Relaxed structures: I4/mcm W5Si3(110) on P-4m2 AlInAs2(100) [zincblende (110)]

3 cells of W5Si3(110) on 4 of AlInAs2(100), with [1-11] along [011]; the film is strained by −0.1% and −2.5% in the plane and +1.1% along its normal. The learned potential PET-MAD placed the film on the substrate, for up to three pairs of terminations. DFT then relaxed up to 6 Å on each side of the interface, with the rest of the substrate held and the rest of the film rigid, and the same atoms of each slab alone.

The strained slab of I4/mcm W5Si3(110) alone (36 Si and 60 W atoms), relaxed in r2SCAN+rVV10:
96
Lattice="4.1398 5.8982 0 -12.4194 5.8982 0 0 0 25.92" pbc="T T F"
Si -6.28 4.332 6.526
Si 0.62 6.298 6.526
Si -9.04 8.264 6.526
W -3.838 3.118 6.804
W 0.938 3.578 6.804
W 3.061 5.084 6.804
W -8.722 5.545 6.804
W -6.598 7.05 6.804
W -1.822 7.511 6.804
W -1.529 1.793 7.603
W -1.371 4.904 7.603
W -4.289 5.725 7.603
W -11.03 6.87 7.603
W -4.131 8.836 7.603
W -7.049 9.657 7.603
W -5.595 3.353 9.024
W -6.964 5.308 9.026
W 1.305 5.319 9.024
W -8.355 7.285 9.024
W -0.064 7.274 9.026
W -9.724 9.24 9.026
Si 0.121 3.009 9.053
Si -3.02 3.687 9.053
Si -9.538 4.975 9.053
Si 3.879 5.653 9.053
Si -2.639 6.941 9.053
Si -5.78 7.619 9.053
W -1.575 1.771 10.365
W -1.324 4.924 10.365
W -4.335 5.703 10.365
W -10.984 6.89 10.365
W -4.084 8.856 10.365
W -7.095 9.636 10.365
Si -6.279 4.33 11.338
Si 0.62 6.296 11.338
Si -9.039 8.262 11.338
W -3.798 3.147 11.434
W 0.899 3.549 11.435
W 3.102 5.113 11.434
W -8.761 5.516 11.435
W -6.558 7.079 11.434
W -1.861 7.482 11.435
Si -0.07 1.382 12.445
Si -1.45 3.348 12.447
Si -11.109 5.314 12.447
Si -2.83 5.314 12.445
Si -4.21 7.28 12.447
Si -5.59 9.246 12.445
W -2.413 1.186 13.463
W -7.387 3.542 13.466
W -5.173 5.118 13.463
W -0.488 5.509 13.466
W -10.147 7.475 13.466
W -7.933 9.05 13.463
Si -4.899 2.366 13.569
Si 2.001 4.332 13.569
Si -7.659 6.298 13.569
W 0.053 2.943 14.498
W -2.951 3.751 14.499
W -9.607 4.909 14.498
W 3.948 5.717 14.499
W -2.707 6.875 14.498
W -5.711 7.683 14.499
W -5.589 3.347 15.844
W -6.969 5.315 15.844
W 1.31 5.314 15.844
W -8.349 7.28 15.844
W -0.07 7.281 15.844
W -9.729 9.247 15.844
Si -1.642 1.73 15.877
Si -1.254 4.961 15.879
Si -4.402 5.662 15.877
Si -10.914 6.927 15.879
Si -4.014 8.893 15.879
Si -7.161 9.594 15.877
W 0.093 2.971 17.272
W -2.988 3.723 17.273
W -9.567 4.937 17.272
W 3.912 5.689 17.273
W -2.667 6.904 17.272
W -5.748 7.655 17.273
W -2.408 1.187 18.228
W -7.381 3.541 18.227
W -5.168 5.12 18.228
W -0.481 5.507 18.227
W -10.141 7.473 18.227
W -7.928 9.052 18.228
Si -4.897 2.366 18.258
Si 2.003 4.332 18.258
Si -7.657 6.298 18.258
Si -0.065 1.383 19.361
Si -1.447 3.348 19.357
Si -11.107 5.314 19.357
Si -2.824 5.315 19.361
Si -4.207 7.28 19.357
Si -5.584 9.247 19.361

The interface (24 Al, 48 As, 24 In, 36 Si and 60 W atoms), relaxed in r2SCAN+rVV10:
192
Lattice="4.1398 5.8982 0 -12.4194 5.8982 0 0 0 51.2" pbc="T T F"
As -0.004 1.471 6.766
As -8.284 7.369 6.766
As -4.144 7.369 6.766
As -0.004 7.369 6.766
Al -2.074 2.555 7.509
Al -10.353 8.454 7.509
Al -6.213 8.454 7.509
Al -2.074 8.454 7.509
In 0.002 0.035 8.997
In -8.278 5.933 8.997
In -4.138 5.933 8.997
In 0.002 5.933 8.997
As -6.209 4.321 9.176
As -2.07 4.321 9.176
As 2.07 4.321 9.176
As -6.209 10.22 9.176
As 0 1.577 11.163
Al -2.07 2.933 11.218
As -8.28 7.475 11.163
As -4.14 7.475 11.163
As 0 7.475 11.163
Al -10.35 8.831 11.218
Al -6.21 8.831 11.218
Al -2.07 8.831 11.218
In 0 0 13.261
As -6.21 4.297 13.261
As -2.07 4.297 13.261
As 2.07 4.297 13.261
In -8.28 5.898 13.261
In -4.14 5.898 13.261
In 0 5.898 13.261
As -6.21 10.195 13.261
As 0 1.601 15.331
Al -6.21 2.949 15.331
Al -2.07 2.949 15.331
Al 2.07 2.949 15.331
As -8.28 7.499 15.331
As -4.14 7.499 15.331
As 0 7.499 15.331
Al -6.21 8.847 15.331
In 0 0 17.401
As -6.21 4.297 17.401
As -2.07 4.297 17.401
As 2.07 4.297 17.401
In -8.28 5.898 17.401
In -4.14 5.898 17.401
In 0 5.898 17.401
As -6.21 10.195 17.401
As 0 1.601 19.471
Al -6.21 2.949 19.471
Al -2.07 2.949 19.471
Al 2.07 2.949 19.471
As -8.28 7.499 19.471
As -4.14 7.499 19.471
As 0 7.499 19.471
Al -6.21 8.847 19.471
In 0 0 21.541
As -6.21 4.297 21.541
As -2.07 4.297 21.541
As 2.07 4.297 21.541
In -8.28 5.898 21.541
In -4.14 5.898 21.541
In 0 5.898 21.541
As -6.21 10.195 21.541
As 0 1.601 23.611
Al -6.21 2.949 23.611
Al -2.07 2.949 23.611
Al 2.07 2.949 23.611
As -8.28 7.499 23.611
As -4.14 7.499 23.611
As 0 7.499 23.611
Al -6.21 8.847 23.611
As -2.074 4.311 25.642
In -4.194 5.822 25.649
In -12.401 5.917 25.634
As -6.207 10.225 25.618
As 2.075 4.38 25.665
In -8.25 5.857 25.683
In -0.015 5.921 25.692
As -6.232 4.17 25.814
As 0.062 1.8 27.534
Al -6.134 8.722 27.523
Al -2.102 2.973 27.699
As -8.338 7.583 27.669
Al 2.105 3.146 27.795
As -4.149 7.28 27.798
As 0.068 7.412 27.844
Al -2.076 8.678 27.986
In -11.903 6.115 29.486
In -5.772 6.284 29.694
As -5.948 9.739 29.716
As -2.316 4.271 29.786
In 0.531 6.355 30.208
In -8.798 7.128 30.223
As -6.208 3.713 30.355
As 2.083 3.86 30.416
Si -1.341 2.799 31.609
W 1.138 1.733 31.839
W -3.919 4.042 31.76
W -1.665 5.64 31.826
W 3.069 5.993 31.774
Si -4.051 6.869 31.763
W -6.531 8.105 31.755
W -4.341 9.713 31.753
Si -6.892 10.801 31.845
W -8.81 9.35 32.644
W 0.535 4.27 32.656
W -6.07 5.497 32.749
W 0.842 7.45 32.749
W -2.116 8.198 32.686
W -9.041 6.195 32.784
W -2.018 3.887 34.032
W -0.659 1.937 34.136
Si -4.594 3.545 34.123
Si -7.747 4.179 34.123
Si 2.293 5.513 34.081
W -3.431 5.843 34.118
Si -0.866 6.213 34.13
Si -7.351 7.49 34.099
W -4.787 7.816 34.095
Si -10.521 8.157 34.114
W -6.187 9.782 34.141
W -11.717 5.839 34.184
W 0.618 4.29 35.441
W -6.07 5.441 35.44
W -8.832 9.378 35.447
W -9.074 6.234 35.475
W 0.855 7.43 35.471
W -2.148 8.217 35.456
Si -1.354 2.928 36.412
Si -4.114 6.838 36.407
Si -6.874 10.74 36.443
W 1.118 1.725 36.524
W -3.826 4.072 36.503
W -1.628 5.651 36.523
W 3.063 6.032 36.534
W -6.59 7.982 36.516
W -4.393 9.575 36.526
Si -6.18 3.876 37.531
Si 2.099 3.876 37.53
Si -7.56 5.842 37.53
Si 0.719 5.842 37.531
Si -8.94 7.808 37.531
Si -0.661 7.808 37.53
W -0.244 3.68 38.548
W -9.904 5.646 38.548
W -3.004 7.612 38.548
W -2.458 2.104 38.55
W -5.218 6.037 38.55
W -7.978 9.969 38.55
Si 0.03 0.928 38.653
Si -2.73 4.86 38.653
Si -5.49 8.792 38.653
W -4.678 3.471 39.583
W -7.682 4.279 39.583
W 2.222 5.437 39.583
W -0.782 6.245 39.583
W -7.438 7.403 39.583
W -10.442 8.211 39.583
W -0.66 1.909 40.928
W -2.04 3.877 40.928
W -11.7 5.843 40.928
W -3.42 5.841 40.928
W -4.8 7.809 40.928
W -6.18 9.774 40.928
Si -3.225 1.557 40.963
Si 0.527 4.224 40.962
Si -5.985 5.489 40.963
Si -9.132 6.19 40.962
Si -2.233 8.156 40.962
Si -8.745 9.421 40.963
W -4.638 3.499 42.357
W -7.718 4.251 42.357
W 2.261 5.465 42.357
W -0.819 6.217 42.357
W -7.398 7.431 42.357
W -10.478 8.183 42.357
Si 0.032 0.928 43.343
W -2.452 2.103 43.312
W -0.239 3.681 43.313
Si -2.728 4.86 43.343
W -9.899 5.647 43.313
W -5.212 6.035 43.312
W -2.999 7.614 43.313
Si -5.488 8.792 43.343
W -7.972 9.967 43.312
Si -6.178 3.876 44.442
Si 2.105 3.877 44.445
Si -7.555 5.843 44.445
Si 0.722 5.842 44.442
Si -8.938 7.808 44.442
Si -0.655 7.809 44.445

The interface (24 Al, 48 As, 24 In, 36 Si and 60 W atoms), relaxed in r2SCAN+rVV10:
192
Lattice="4.1398 5.8982 0 -12.4194 5.8982 0 0 0 51.2" pbc="T T F"
As -6.212 4.077 6.704
As -2.072 4.077 6.704
As 2.068 4.077 6.704
As -6.212 9.975 6.704
In -8.281 5.458 7.359
In -4.142 5.458 7.359
In -0.002 5.458 7.359
In -8.281 11.357 7.359
Al -2.068 2.947 8.886
Al -10.348 8.846 8.886
Al -6.208 8.846 8.886
Al -2.068 8.846 8.886
As 0.001 1.599 8.95
As -8.278 7.498 8.95
As -4.139 7.498 8.95
As 0.001 7.498 8.95
As -6.206 4.267 11.008
As -2.066 4.267 11.008
As 2.074 4.267 11.008
In -8.275 5.884 11.046
In -4.136 5.884 11.046
In 0.004 5.884 11.046
As -6.206 10.165 11.008
In -8.275 11.782 11.046
As 0 1.601 13.091
Al -6.21 2.949 13.091
Al -2.07 2.949 13.091
Al 2.07 2.949 13.091
As -8.28 7.499 13.091
As -4.14 7.499 13.091
As 0 7.499 13.091
Al -6.21 8.847 13.091
In 0 0 15.161
As -6.21 4.297 15.161
As -2.07 4.297 15.161
As 2.07 4.297 15.161
In -8.28 5.898 15.161
In -4.14 5.898 15.161
In 0 5.898 15.161
As -6.21 10.195 15.161
As 0 1.601 17.231
Al -6.21 2.949 17.231
Al -2.07 2.949 17.231
Al 2.07 2.949 17.231
As -8.28 7.499 17.231
As -4.14 7.499 17.231
As 0 7.499 17.231
Al -6.21 8.847 17.231
In 0 0 19.301
As -6.21 4.297 19.301
As -2.07 4.297 19.301
As 2.07 4.297 19.301
In -8.28 5.898 19.301
In -4.14 5.898 19.301
In 0 5.898 19.301
As -6.21 10.195 19.301
As 0 1.601 21.371
Al -6.21 2.949 21.371
Al -2.07 2.949 21.371
Al 2.07 2.949 21.371
As -8.28 7.499 21.371
As -4.14 7.499 21.371
As 0 7.499 21.371
Al -6.21 8.847 21.371
In 0 0 23.441
As -6.21 4.297 23.441
As -2.07 4.297 23.441
As 2.07 4.297 23.441
In -8.28 5.898 23.441
In -4.14 5.898 23.441
In 0 5.898 23.441
As -6.21 10.195 23.441
As -0.035 7.588 25.394
As 0.029 1.624 25.501
Al -2.057 2.923 25.484
As -4.195 7.507 25.493
Al -6.288 8.817 25.493
Al -2.136 8.863 25.494
As -8.3 7.394 25.611
Al -10.304 8.856 25.582
In -0.008 5.879 27.295
As -2.097 4.304 27.51
In -4.2 5.808 27.471
In 4.094 5.908 27.543
As -6.186 4.138 27.624
As -6.281 10.161 27.565
As 2.04 4.338 27.709
In -8.259 5.729 27.76
As -8.635 7.827 29.333
As -0.078 2.025 29.408
As 0.232 7.406 29.445
As -4.142 7.294 29.601
Al -6.237 8.805 29.634
Al -2.024 8.704 29.807
Al -1.862 3.79 29.927
Al 1.002 4.286 30.111
Si -1.186 6.045 30.783
Si -10.622 7.809 30.85
Si -8.067 4.291 30.897
W 1.206 6.325 31.847
W -8.248 8.318 31.831
W -0.788 1.954 31.945
Si -3.329 3.233 31.866
W -3.534 6.008 31.854
Si -5.922 7.076 31.949
Si -8.661 11.057 31.886
W -5.782 4.341 32.019
W -6.158 9.891 32.034
W 1.797 3.77 32.719
W -1.064 7.677 32.85
W -1.24 4.481 32.883
W -7.957 5.805 32.916
W -10.899 6.513 32.908
W -3.93 8.475 32.909
W -2.52 2.193 34.245
Si 0.1 2.552 34.242
Si 0.483 5.753 34.219
Si -9.216 7.816 34.231
Si -6.444 3.838 34.33
W -3.89 4.141 34.263
W -5.27 6.132 34.324
W 3.023 6.132 34.277
Si -2.716 6.404 34.258
W -6.629 8.107 34.309
W -8.024 10.083 34.297
Si -5.455 10.411 34.331
W 1.77 3.772 35.615
W -1.218 4.538 35.619
W -7.89 5.755 35.639
W -1.014 7.681 35.58
W -4.002 8.471 35.621
W -10.889 6.539 35.65
Si -3.192 3.165 36.573
Si -5.942 7.11 36.606
Si -8.712 11.052 36.584
W -0.697 1.999 36.683
W -5.669 4.357 36.681
W -3.457 5.931 36.683
W 1.23 6.323 36.681
W -8.429 8.289 36.681
W -6.217 9.864 36.683
Si -8.014 4.161 37.7
Si 0.266 4.161 37.699
Si -9.394 6.127 37.699
Si -1.114 6.127 37.7
Si -10.774 8.093 37.7
Si -2.494 8.093 37.699
W -4.292 2.39 38.719
W -2.078 3.965 38.717
W 2.608 4.356 38.719
W -11.737 5.931 38.717
W -7.052 6.322 38.719
W -4.837 7.897 38.717
Si -1.803 1.213 38.822
Si -4.563 5.145 38.822
Si -7.323 9.077 38.822
W 0.144 2.597 39.755
W -6.51 3.758 39.753
W -9.515 4.563 39.755
W 0.39 5.724 39.753
W -2.616 6.529 39.755
W -9.27 7.69 39.753
W -2.489 2.192 41.105
Si 1.83 3.828 41.116
W -3.878 4.163 41.104
Si -1.293 4.491 41.114
Si -7.83 5.794 41.116
W -5.249 6.124 41.105
W 3.022 6.13 41.104
Si -10.953 6.457 41.114
Si -0.93 7.76 41.116
W -6.638 8.095 41.104
Si -4.053 8.423 41.114
W -8.009 10.056 41.105
W 0.165 2.526 42.519
W -6.527 3.828 42.52
W 0.372 5.794 42.52
W -2.595 6.458 42.519
W -9.287 7.76 42.52
W -5.355 10.39 42.519
W -4.321 2.407 43.436
W -2.035 3.944 43.434
W 2.579 4.373 43.436
W -11.695 5.91 43.434
W -7.081 6.34 43.436
W -4.795 7.876 43.434
Si -1.8 1.21 43.55
Si -4.56 5.142 43.55
Si -7.32 9.074 43.55
Si 0.27 4.159 44.514
Si -9.39 6.125 44.514
Si -2.49 8.091 44.514

The strained slab of I4/mcm W5Si3(110) alone (36 Si and 60 W atoms), relaxed in r2SCAN+rVV10:
96
Lattice="4.1398 5.8982 0 -12.4194 5.8982 0 0 0 26.88" pbc="T T F"
Si -8.059 4.154 6.648
Si -1.158 6.12 6.648
Si -10.818 8.086 6.648
Si -3.228 3.171 7.537
Si -5.988 7.103 7.537
Si -8.748 11.035 7.537
W -0.702 1.981 7.738
W -5.755 4.361 7.738
W -3.461 5.913 7.738
W 1.145 6.327 7.738
W -8.515 8.293 7.738
W -6.221 9.845 7.738
W 1.643 3.827 8.61
W -1.2 4.481 8.61
W -8.016 5.793 8.61
W -10.86 6.447 8.61
W -1.116 7.759 8.61
W -3.96 8.413 8.61
W -2.551 2.193 9.998
Si 0.03 2.505 10.039
Si -6.487 3.837 10.039
W -3.905 4.15 9.998
Si 0.412 5.803 10.039
W -5.311 6.125 9.998
W 2.994 6.115 9.998
Si -2.729 6.437 10.039
Si -9.247 7.769 10.039
W -6.665 8.082 9.998
W -8.071 10.057 9.997
Si -5.489 10.369 10.039
W 1.722 3.764 11.362
W -1.28 4.544 11.362
W -7.937 5.73 11.362
W -10.939 6.51 11.362
W -1.037 7.696 11.362
W -4.04 8.476 11.362
Si -3.229 3.171 12.316
Si -5.989 7.103 12.316
Si -8.748 11.035 12.316
W -0.742 1.992 12.421
W -5.714 4.35 12.42
W -3.502 5.925 12.421
W 1.186 6.316 12.42
W -8.474 8.282 12.42
W -6.262 9.857 12.421
Si -8.059 4.154 13.438
Si 0.221 4.154 13.437
Si -9.439 6.12 13.437
Si -1.159 6.12 13.438
Si -10.819 8.086 13.438
Si -2.539 8.086 13.437
W -4.337 2.383 14.458
W -2.123 3.958 14.456
W 2.563 4.349 14.458
W -11.782 5.924 14.456
W -7.096 6.315 14.458
W -4.882 7.89 14.456
Si -1.848 1.206 14.561
Si -4.608 5.138 14.561
Si -7.368 9.07 14.561
W 0.099 2.59 15.493
W -6.555 3.751 15.492
W -9.56 4.556 15.493
W 0.345 5.717 15.492
W -2.661 6.522 15.493
W -9.315 7.683 15.492
W -2.534 2.185 16.844
W -3.923 4.156 16.843
W -5.294 6.117 16.844
W 2.977 6.122 16.843
W -6.683 8.088 16.843
W -8.054 10.049 16.844
Si 1.785 3.821 16.855
Si -1.338 4.484 16.853
Si -7.875 5.787 16.855
Si -10.997 6.45 16.853
Si -0.975 7.753 16.855
Si -4.098 8.416 16.853
W 0.12 2.519 18.258
W -6.572 3.821 18.258
W 0.327 5.787 18.258
W -2.64 6.451 18.258
W -9.332 7.753 18.258
W -5.4 10.383 18.258
W -4.365 2.4 19.174
W -2.08 3.937 19.173
W 2.534 4.367 19.174
W -11.74 5.903 19.173
W -7.125 6.333 19.174
W -4.84 7.869 19.173
Si -1.845 1.203 19.289
Si -4.605 5.135 19.289
Si -7.365 9.067 19.289
Si 0.225 4.152 20.253
Si -9.435 6.118 20.253
Si -2.535 8.084 20.253
